Relaxed structures: BaMg2P2O8

In BaMg2P2O8, a fraction x of the P atoms was replaced by N. Every composition used one cell of 13 atoms with 2 of these sites, and the atoms and the lattice relaxed.

BaMg2P2O8 (P-3), relaxed in vdW-DF3-opt2 (Quantum ESPRESSO):
{"group": "P-3", "cell": {"a": 5.353, "c": 8.095}, "sites": [["Ba", "1a", 0, 0, 0], ["Mg", "2d", "1/3", "2/3", 0.3095], ["O", "2d", "1/3", "2/3", 0.5435], ["O", "6g", 0.0327, 0.4343, 0.8], ["P", "2d", "1/3", "2/3", 0.7319]]}

BaMg2P2O8 (P-3), relaxed in LDA (GPAW):
{"group": "P-3", "cell": {"a": 5.289, "c": 7.97}, "sites": [["Ba", "1a", 0, 0, 0], ["Mg", "2d", "1/3", "2/3", 0.3081], ["O", "2d", "1/3", "2/3", 0.5425], ["O", "6g", 0.0312, 0.4324, 0.8017], ["P", "2d", "1/3", "2/3", 0.7329]]}

BaMg2P2O8 (P-3), relaxed in rSCAN (VASP):
{"group": "P-3", "cell": {"a": 5.323, "c": 8.022}, "sites": [["Ba", "1a", 0, 0, 0], ["Mg", "2d", "1/3", "2/3", 0.3092], ["O", "2d", "1/3", "2/3", 0.5432], ["O", "6g", 0.0337, 0.4385, 0.7986], ["P", "2d", "1/3", "2/3", 0.7309]]}

BaMg2PNO8 (P3), unstable to distortion according to a learned potential, relaxed in PBEsol (VASP):
{"group": "P3", "cell": {"a": 5.129, "c": 8.119}, "sites": [["Ba", "1a", 0, 0, 0.9809], ["Mg", "1b", "1/3", "2/3", 0.328], ["Mg", "1c", "2/3", "1/3", 0.6774], ["N", "1b", "1/3", "2/3", 0.7341], ["O", "1b", "1/3", "2/3", 0.5702], ["O", "1c", "2/3", "1/3", 0.4503], ["O", "3d", 0.0466, 0.5683, 0.7978], ["O", "3d", 0.4105, 0.3844, 0.2009], ["P", "1c", "2/3", "1/3", 0.2632]]}

BaMg2PNO8 (P3), unstable to distortion according to a learned potential, relaxed in r2SCAN (VASP):
{"group": "P3", "cell": {"a": 5.148, "c": 8.099}, "sites": [["Ba", "1a", 0, 0, 0.9804], ["Mg", "1b", "1/3", "2/3", 0.327], ["Mg", "1c", "2/3", "1/3", 0.6772], ["N", "1b", "1/3", "2/3", 0.7336], ["O", "1b", "1/3", "2/3", 0.5687], ["O", "1c", "2/3", "1/3", 0.4507], ["O", "3d", 0.0457, 0.5572, 0.7972], ["O", "3d", 0.4171, 0.3898, 0.2022], ["P", "1c", "2/3", "1/3", 0.2644]]}

BaMg2PNO8 (P3), unstable to distortion according to a learned potential, relaxed in vdW-DF3-opt2 (Quantum ESPRESSO):
{"group": "P3", "cell": {"a": 5.161, "c": 8.146}, "sites": [["Ba", "1a", 0, 0, 0.9788], ["Mg", "1b", "1/3", "2/3", 0.3272], ["Mg", "1c", "2/3", "1/3", 0.6767], ["N", "1b", "1/3", "2/3", 0.7349], ["O", "1b", "1/3", "2/3", 0.5703], ["O", "1c", "2/3", "1/3", 0.4501], ["O", "3d", 0.0445, 0.5577, 0.7993], ["O", "3d", 0.4126, 0.3868, 0.2005], ["P", "1c", "2/3", "1/3", 0.2627]]}

BaMg2PNO8 (P3), unstable to distortion according to a learned potential, relaxed in LDA (GPAW):
{"group": "P3", "cell": {"a": 5.081, "c": 7.995}, "sites": [["Ba", "1a", 0, 0, 0.9752], ["Mg", "1b", "1/3", "2/3", 0.328], ["Mg", "1c", "2/3", "1/3", 0.678], ["N", "1b", "1/3", "2/3", 0.7372], ["O", "1b", "1/3", "2/3", 0.572], ["O", "1c", "2/3", "1/3", 0.4506], ["O", "3d", 0.0445, 0.5453, 0.8012], ["O", "3d", 0.4079, 0.3844, 0.1983], ["P", "1c", "2/3", "1/3", 0.2605]]}

BaMg2PNO8 (P3), unstable to distortion according to a learned potential, relaxed in rSCAN (VASP):
{"group": "P3", "cell": {"a": 5.137, "c": 8.076}, "sites": [["Ba", "1a", 0, 0, 0.9802], ["Mg", "1b", "1/3", "2/3", 0.3269], ["Mg", "1c", "2/3", "1/3", 0.6774], ["N", "1b", "1/3", "2/3", 0.7338], ["O", "1b", "1/3", "2/3", 0.5688], ["O", "1c", "2/3", "1/3", 0.4507], ["O", "3d", 0.0456, 0.5565, 0.7974], ["O", "3d", 0.417, 0.3898, 0.202], ["P", "1c", "2/3", "1/3", 0.2642]]}

BaMg2N2O8 (P-3), unstable to distortion according to a learned potential, relaxed in PBEsol (VASP):
{"group": "P-3", "cell": {"a": 4.954, "c": 8.145}, "sites": [["Ba", "1a", 0, 0, 0], ["Mg", "2d", "1/3", "2/3", 0.3403], ["N", "2d", "1/3", "2/3", 0.7379], ["O", "2d", "1/3", "2/3", 0.5729], ["O", "6g", 0.0398, 0.4598, 0.7969]]}

BaMg2N2O8 (P-3), unstable to distortion according to a learned potential, relaxed in r2SCAN (VASP):
{"group": "P-3", "cell": {"a": 4.976, "c": 8.143}, "sites": [["Ba", "1a", 0, 0, 0], ["Mg", "2d", "1/3", "2/3", 0.3399], ["N", "2d", "1/3", "2/3", 0.7367], ["O", "2d", "1/3", "2/3", 0.5715], ["O", "6g", 0.0397, 0.465, 0.7956]]}

BaMg2N2O8 (P-3), unstable to distortion according to a learned potential, relaxed in vdW-DF3-opt2 (Quantum ESPRESSO):
{"group": "P-3", "cell": {"a": 4.986, "c": 8.187}, "sites": [["Ba", "1a", 0, 0, 0], ["Mg", "2d", "1/3", "2/3", 0.3404], ["N", "2d", "1/3", "2/3", 0.738], ["O", "2d", "1/3", "2/3", 0.5726], ["O", "6g", 0.0387, 0.4624, 0.7972]]}

BaMg2N2O8 (P-3), unstable to distortion according to a learned potential, relaxed in rSCAN (VASP):
{"group": "P-3", "cell": {"a": 4.964, "c": 8.121}, "sites": [["Ba", "1a", 0, 0, 0], ["Mg", "2d", "1/3", "2/3", 0.3399], ["N", "2d", "1/3", "2/3", 0.7369], ["O", "2d", "1/3", "2/3", 0.5716], ["O", "6g", 0.0396, 0.4654, 0.7959]]}

BaMg2N2O8 (P-3), unstable to distortion according to a learned potential, relaxed in LDA (SIESTA):
{"group": "P-3", "cell": {"a": 4.896, "c": 8.099}, "sites": [["Ba", "1a", 0, 0, 0], ["Mg", "2d", "1/3", "2/3", 0.3431], ["N", "2d", "1/3", "2/3", 0.7448], ["O", "2d", "1/3", "2/3", 0.5771], ["O", "6g", 0.0335, 0.4691, 0.8037]]}
